Relaxed structures from a DFT study of gaseous Rh(EtCp); name: (ethylcyclopentadienyl)rhodium

They can include metastable forms and fragments. An ion may have rearranged or come apart. Learned potentials proposed many of the starting structures.

The cation of Rh(EtCp) (7 C, 9 H and 1 Rh atoms, charge +1, doublet), relaxed in ωB97X-D3(BJ):
17
pbc="F F F"
Rh 1.404 -0.744 0.786
C 0.846 0.506 -0.933
C -0.219 0.396 0.063
C -1.553 -0.25 -0.168
C -1.422 -1.698 -0.651
C 0.218 1.054 1.268
C 1.585 1.366 1.087
C 1.959 1.068 -0.297
H 0.793 0.154 -1.964
H -2.095 0.354 -0.915
H -2.139 -0.205 0.763
H -0.897 -2.325 0.094
H -0.883 -1.768 -1.608
H -2.415 -2.148 -0.795
H -0.371 1.185 2.176
H 2.248 1.809 1.833
H 2.941 1.246 -0.738

The anion of Rh(EtCp) (7 C, 9 H and 1 Rh atoms, charge -1, quartet), relaxed in ωB97X-D3(BJ):
17
pbc="F F F"
Rh -0.821 -1.838 0.635
C -0.903 0.368 1.342
C -0.054 0.3 0.193
C 1.399 0.698 0.153
C 2.25 -0.145 -0.797
C -0.864 -0.114 -0.911
C -2.201 -0.304 -0.442
C -2.225 -0.004 0.951
H -0.586 0.667 2.343
H 1.807 0.62 1.175
H 1.485 1.766 -0.131
H 1.904 -0.045 -1.839
H 2.176 -1.21 -0.526
H 3.311 0.16 -0.766
H -0.527 -0.248 -1.939
H -3.052 -0.619 -1.046
H -3.098 -0.053 1.604
